Relaxed point defects in KBa7SbBi2Te3 (P1)

Each is one defect in a periodic cell, named by the atoms that it adds and removes. Nearby atoms may have rearranged, and its site needn't be the most stable one. Unless it was free, the lattice is the bulk crystal's, which may come from another functional.

One Te vacancy (Ba28Bi8K4Sb4Te11, charge +2), relaxed in r2SCAN+rVV10:
55
Lattice="-12.0515 -4.2259 7.4291 -0.0051 12.7783 -7.429 -0.0818 -0.1025 -14.8592" pbc="T T T"
Ba -1.071 9.374 -18.481
Te -3.759 10.612 -16.637
Ba -7.114 9.158 -15.792
Te -0.653 6.861 -15.647
Ba -2.859 4.261 -14.736
Te -5.331 6.899 -13.788
K -2.581 9.117 -13.69
Bi -5.165 2.124 -12.916
Ba -8.698 7.146 -12.106
Sb -9.817 3.866 -11.976
Sb -0.829 3.824 -11.9
Ba -5.43 9.469 -11.066
Ba -2.47 0.93 -11.045
Ba -4.064 5.177 -11.001
Ba -7.086 2.768 -10.214
Bi -11.328 8.003 -9.994
Ba -1.039 11.26 -10.038
Bi -8.299 -0.44 -9.859
Bi -2.295 7.999 -9.946
Te -6.817 6.376 -9.147
Ba -10.143 4.998 -8.546
Ba -1.083 4.884 -8.368
Te -3.821 2.666 -8.225
Ba -5.671 -0.105 -7.296
Ba -8.795 8.567 -7.253
Ba -10.589 -0.236 -7.223
Ba -1.27 -0.122 -7.173
Ba -4.327 8.506 -7.168
Te -2.246 11.21 -6.352
K -11.703 -3.68 -6.18
K -5.514 5.029 -6.166
Bi -8.173 -1.956 -5.399
Bi -11.081 6.34 -5.434
Bi -2.116 6.459 -5.411
Ba -2.629 2.861 -4.669
Ba -11.844 2.874 -4.606
Sb -3.705 -0.427 -4.47
Sb -6.769 8.218 -4.428
Ba -6.942 0.773 -3.4
Ba -8.447 5.396 -3.438
Ba -10.189 -1.487 -2.607
Bi -5.301 3.764 -2.638
Ba -4.075 7.056 -2.608
Te -9.762 2.23 -1.864
Te -0.721 2.191 -1.757
Ba -3.957 0.655 -0.959
Te -6.689 -1.582 -0.79
Te -9.756 7.067 -0.763
Ba -11.806 4.326 0.131
Ba -7.305 4.245 0.212
Te -11.289 -1.567 1.069
K -8.581 0.704 1.146
Ba -5.635 -1.316 2.788
Ba -11.397 1.077 3.769
Ba -10.008 -3.213 3.864

One Te vacancy (Ba28Bi8K4Sb4Te11), relaxed in r2SCAN+rVV10:
55
Lattice="-12.0515 -4.2259 7.4291 -0.0051 12.7783 -7.429 -0.0818 -0.1025 -14.8592" pbc="T T T"
Ba -1.045 9.399 -18.435
Te -3.782 10.654 -16.627
Ba -7.12 9.141 -15.813
Te -0.732 6.886 -15.664
Ba -2.826 4.238 -14.716
Te -5.313 6.895 -13.788
K -2.587 9.148 -13.672
Bi -5.175 2.124 -12.857
Ba -8.704 7.112 -12.087
Sb -9.824 3.843 -11.918
Sb -0.787 3.838 -11.899
Ba -2.442 0.932 -11.063
Ba -5.436 9.494 -11.065
Ba -4.044 5.172 -11.005
Ba -7.125 2.726 -10.083
Bi -8.314 -0.532 -9.96
Bi -11.306 8.002 -9.969
Bi -2.263 8.01 -9.964
Ba -1.079 11.282 -10.037
Te -6.783 6.421 -9.185
Ba -10.056 4.854 -8.363
Ba -1.046 4.904 -8.382
Te -3.729 2.655 -8.253
Ba -5.791 -0.01 -7.285
Ba -8.806 8.555 -7.267
Ba -1.303 -0.08 -7.19
Ba -10.369 -0.041 -7.17
Ba -4.327 8.456 -7.179
Te -2.246 11.216 -6.354
K -11.652 -3.628 -6.227
K -5.668 4.85 -6.232
Bi -8.174 -2.075 -5.411
Bi -11.156 6.446 -5.412
Bi -2.114 6.452 -5.409
Ba -2.644 2.882 -4.66
Ba -11.729 2.882 -4.64
Sb -3.758 -0.39 -4.484
Sb -6.766 8.17 -4.462
Ba -7.057 0.981 -3.622
Ba -8.454 5.294 -3.57
Ba -10.142 -1.489 -2.618
Ba -4.075 7.053 -2.611
Bi -5.261 3.785 -2.549
Te -9.778 2.218 -1.762
Te -0.712 2.212 -1.762
Ba -4.034 0.668 -0.967
Te -6.725 -1.57 -0.821
Te -9.737 7.008 -0.795
Ba -7.305 4.24 0.237
Ba -11.81 4.336 0.155
Te -11.292 -1.554 1.072
K -8.568 0.686 1.184
Ba -5.627 -1.348 2.777
Ba -11.414 1.049 3.794
Ba -10.034 -3.265 3.853

One Te vacancy (Ba28Bi8K4Sb4Te11, charge +1, atomic moments summing to 0.2 μB), relaxed in r2SCAN+rVV10:
55
Lattice="-12.0515 -4.2259 7.4291 -0.0051 12.7783 -7.429 -0.0818 -0.1025 -14.8592" pbc="T T T"
Ba -1.06 9.386 -18.456
Te -3.772 10.642 -16.628
Ba -7.118 9.143 -15.805
Te -0.699 6.877 -15.661
Ba -2.839 4.247 -14.721
Te -5.32 6.897 -13.785
K -2.583 9.134 -13.68
Bi -5.168 2.127 -12.881
Ba -8.701 7.123 -12.095
Sb -0.805 3.836 -11.895
Sb -9.824 3.852 -11.934
Ba -2.451 0.929 -11.06
Ba -5.431 9.485 -11.069
Ba -4.05 5.174 -11.006
Ba -7.108 2.74 -10.146
Bi -11.317 8 -9.983
Bi -2.279 8.007 -9.958
Ba -1.061 11.273 -10.037
Bi -8.305 -0.495 -9.923
Te -6.798 6.402 -9.164
Ba -10.094 4.917 -8.437
Ba -1.065 4.897 -8.378
Te -3.77 2.656 -8.242
Ba -5.741 -0.054 -7.293
Ba -8.807 8.564 -7.259
Ba -10.453 -0.117 -7.192
Ba -1.291 -0.099 -7.184
Ba -4.328 8.474 -7.176
Te -2.248 11.214 -6.354
K -11.67 -3.651 -6.207
K -5.6 4.924 -6.201
Bi -8.177 -2.033 -5.405
Bi -11.124 6.411 -5.419
Bi -2.119 6.452 -5.41
Ba -2.634 2.875 -4.661
Ba -11.78 2.882 -4.619
Sb -3.732 -0.403 -4.481
Sb -6.768 8.19 -4.451
Ba -7.013 0.895 -3.539
Ba -8.453 5.34 -3.513
Ba -10.167 -1.493 -2.611
Bi -5.274 3.774 -2.583
Ba -4.079 7.051 -2.612
Te -9.772 2.226 -1.803
Te -0.712 2.205 -1.756
Ba -3.997 0.669 -0.959
Te -6.704 -1.578 -0.804
Te -9.743 7.031 -0.784
Ba -11.809 4.332 0.15
Ba -7.304 4.244 0.229
Te -11.293 -1.561 1.07
K -8.573 0.694 1.167
Ba -5.629 -1.335 2.778
Ba -11.407 1.06 3.778
Ba -10.021 -3.242 3.859
